Relaxed structures: Pm-3m Rb3AuO(110) on I-42d CuGaS2(110)

2 cells of Rb3AuO(110) on 2 of CuGaS2(110), with [1-10] along [1-10]; the film is strained by −2.9% and −4.2% in the plane and +2.8% along its normal. The learned potential PET-MAD placed the film on the substrate, for up to three pairs of terminations. DFT then relaxed up to 6 Å on each side of the interface, with the rest of the substrate held and the rest of the film rigid, and the same atoms of each slab alone.

The interface (12 Au, 24 Cu, 24 Ga, 12 O, 36 Rb and 48 S atoms), relaxed in r2SCAN+rVV10:
156
Lattice="4.3727 6.0972 0 -8.5019 6.0972 0 0 0 60.48" pbc="T T F"
S -3.189 2.337 7.186
S -5.254 8.434 7.186
S -7.486 5.406 7.51
S -1.048 5.406 7.51
Cu -1.369 3.237 8.039
Ga -5.573 6.471 8.031
Ga 0.864 6.471 8.031
Cu -3.434 9.334 8.039
Cu -6.149 8.968 9.207
Cu 0.289 8.968 9.207
S 0.088 2.283 9.418
S -4.242 5.25 9.385
S 2.195 5.25 9.385
Ga -2.126 6.092 9.383
Ga 4.312 6.092 9.383
S -1.976 8.38 9.418
Cu -5.294 6.093 11.247
Cu 1.143 6.093 11.247
S -3.174 2.287 11.252
Ga -1.013 3.061 11.262
S -7.455 5.346 11.269
S -1.018 5.346 11.269
S -5.239 8.384 11.252
Ga -3.078 9.158 11.262
Cu 0 0 13.138
S 0.029 2.285 13.14
Ga -4.251 3.049 13.138
Ga 2.186 3.049 13.138
S -4.22 5.337 13.136
S 2.218 5.337 13.136
Cu -2.065 6.097 13.138
S -2.035 8.382 13.14
S -3.187 2.288 15.015
Cu -1.032 3.049 15.014
S -1.003 5.334 15.012
Ga -5.283 6.097 15.014
Ga 1.154 6.097 15.014
S -5.252 8.385 15.015
Cu -3.097 9.146 15.014
S -3.067 11.431 15.012
Ga 0 0 16.889
S 0.031 2.288 16.888
Cu -4.251 3.049 16.889
Cu 2.186 3.049 16.889
S -4.221 5.334 16.891
S 2.216 5.334 16.891
Ga -2.065 6.097 16.889
S -2.033 8.385 16.888
Ga -1.032 3.049 18.765
S -7.438 5.337 18.767
S -1.001 5.337 18.767
Cu -5.283 6.097 18.765
Cu 1.154 6.097 18.765
S -5.254 8.382 18.763
S 1.183 8.382 18.763
Ga -3.097 9.146 18.765
Cu 0 0 20.641
S 0.029 2.285 20.643
Ga -4.251 3.049 20.641
Ga 2.186 3.049 20.641
S -4.22 5.337 20.639
S 2.218 5.337 20.639
Cu -2.065 6.097 20.641
S -2.035 8.382 20.643
S -3.187 2.288 22.519
Cu -1.032 3.049 22.517
S -1.003 5.334 22.515
Ga -5.283 6.097 22.517
Ga 1.154 6.097 22.517
S -5.252 8.385 22.519
Cu -3.097 9.146 22.517
S -3.067 11.431 22.515
S 0.018 2.292 24.385
S -4.2 5.316 24.392
S 2.244 5.324 24.394
Ga -8.479 6.108 24.389
Ga -2.052 6.115 24.382
S -2.056 8.395 24.393
Cu 0.104 9.121 24.44
Cu -6.322 9.122 24.469
S -0.968 5.302 26.235
Ga -1.108 2.993 26.271
S -5.25 8.201 26.299
S 1.175 8.204 26.263
Ga -3.172 9.101 26.293
S -3.048 11.404 26.264
Cu -5.128 5.834 26.456
Cu 1.336 5.853 26.475
Ga 1.78 3.548 27.314
Ga -4.61 3.471 27.396
Cu -2.381 6.344 27.603
Cu 3.997 6.246 27.673
S -0.006 2.323 28.148
S -2.071 8.47 28.192
S -4.133 5.347 28.474
S 2.213 5.343 28.565
Rb -1.355 4.604 30.419
Rb -5.721 7.648 30.353
Rb -0.949 0.851 31.34
Rb -5.21 3.896 31.357
O -2.684 2.907 31.921
O -6.946 5.966 31.929
Au 1.431 4.09 32.423
Au -2.84 7.152 32.37
Rb 0.466 7.27 33.671
Rb -3.793 10.321 33.667
Rb -1.771 4.157 34.067
Rb -6.013 7.206 34.066
Au -0.602 1.294 35.92
Au -4.853 4.343 35.92
Rb 1.584 4.343 35.92
O -0.541 5.867 35.92
Rb -2.667 7.391 35.92
O -4.793 8.916 35.92
Rb -1.635 4.343 37.906
Rb -5.886 7.391 37.906
Rb 0.552 7.391 37.906
Rb -3.699 10.44 37.906
Rb -0.602 1.294 39.892
O -2.728 2.818 39.892
Rb -4.853 4.343 39.892
Au 1.584 4.343 39.892
O -6.979 5.867 39.892
Au -2.667 7.391 39.892
Rb -1.635 4.343 41.877
Rb -5.886 7.391 41.877
Rb 0.552 7.391 41.877
Rb -3.699 10.44 41.877
Au -0.602 1.294 43.863
Au -4.853 4.343 43.863
Rb 1.584 4.343 43.863
O -0.541 5.867 43.863
Rb -2.667 7.391 43.863
O -4.793 8.916 43.863
Rb -1.635 4.343 45.849
Rb -5.886 7.391 45.849
Rb 0.552 7.391 45.849
Rb -3.699 10.44 45.849
Rb -0.602 1.294 47.835
O -2.728 2.818 47.835
Rb -4.853 4.343 47.835
Au 1.584 4.343 47.835
O -6.979 5.867 47.835
Au -2.667 7.391 47.835
Rb 0.422 7.209 49.614
Rb -3.829 10.257 49.614
Rb -1.673 4.294 49.947
Rb -5.925 7.342 49.947
Au -0.765 1.078 51.417
Au -5.016 4.126 51.417
O -0.451 5.993 51.91
O -4.702 9.042 51.91
Rb 1.265 3.895 52.235
Rb -2.986 6.944 52.235
Rb 0.779 7.709 53.278
Rb -3.472 10.758 53.278

The strained slab of Pm-3m Rb3AuO(110) alone (12 Au, 12 O and 36 Rb atoms), relaxed in r2SCAN+rVV10:
60
Lattice="4.3727 6.0972 0 -8.5019 6.0972 0 0 0 35.84" pbc="T T F"
Rb -1.401 4.642 6.574
Rb -5.651 7.691 6.573
Rb -0.934 0.803 7.601
Rb -5.185 3.853 7.605
O -2.639 2.914 7.898
O -6.89 5.964 7.897
Au 1.431 4.104 8.4
Au -2.82 7.152 8.401
Rb 0.504 7.297 9.861
Rb -3.747 10.347 9.861
Rb -1.775 4.12 10.186
Rb -6.027 7.17 10.185
Au -0.61 1.257 11.96
Au -4.861 4.306 11.96
Rb 1.577 4.306 11.96
O -0.549 5.83 11.96
Rb -2.674 7.354 11.96
O -4.8 8.879 11.96
Rb -1.642 4.306 13.946
Rb -5.893 7.354 13.946
Rb 0.544 7.354 13.946
Rb -3.707 10.403 13.946
Rb -0.61 1.257 15.932
O -2.735 2.781 15.932
Rb -4.861 4.306 15.932
Au 1.577 4.306 15.932
O -6.986 5.83 15.932
Au -2.674 7.354 15.932
Rb -1.642 4.306 17.918
Rb -5.893 7.354 17.918
Rb 0.544 7.354 17.918
Rb -3.707 10.403 17.918
Au -0.61 1.257 19.904
Au -4.861 4.306 19.904
Rb 1.577 4.306 19.904
O -0.549 5.83 19.904
Rb -2.674 7.354 19.904
O -4.8 8.879 19.904
Rb -1.642 4.306 21.89
Rb -5.893 7.354 21.89
Rb 0.544 7.354 21.89
Rb -3.707 10.403 21.89
Rb -0.61 1.257 23.876
O -2.735 2.781 23.876
Rb -4.861 4.306 23.876
Au 1.577 4.306 23.876
O -6.986 5.83 23.876
Au -2.674 7.354 23.876
Rb 0.415 7.172 25.655
Rb -3.836 10.22 25.655
Rb -1.681 4.257 25.987
Rb -5.932 7.305 25.987
Au -0.772 1.041 27.458
Au -5.023 4.089 27.458
O -0.458 5.956 27.95
O -4.709 9.005 27.95
Rb 1.258 3.858 28.276
Rb -2.993 6.907 28.276
Rb 0.772 7.672 29.319
Rb -3.479 10.72 29.319
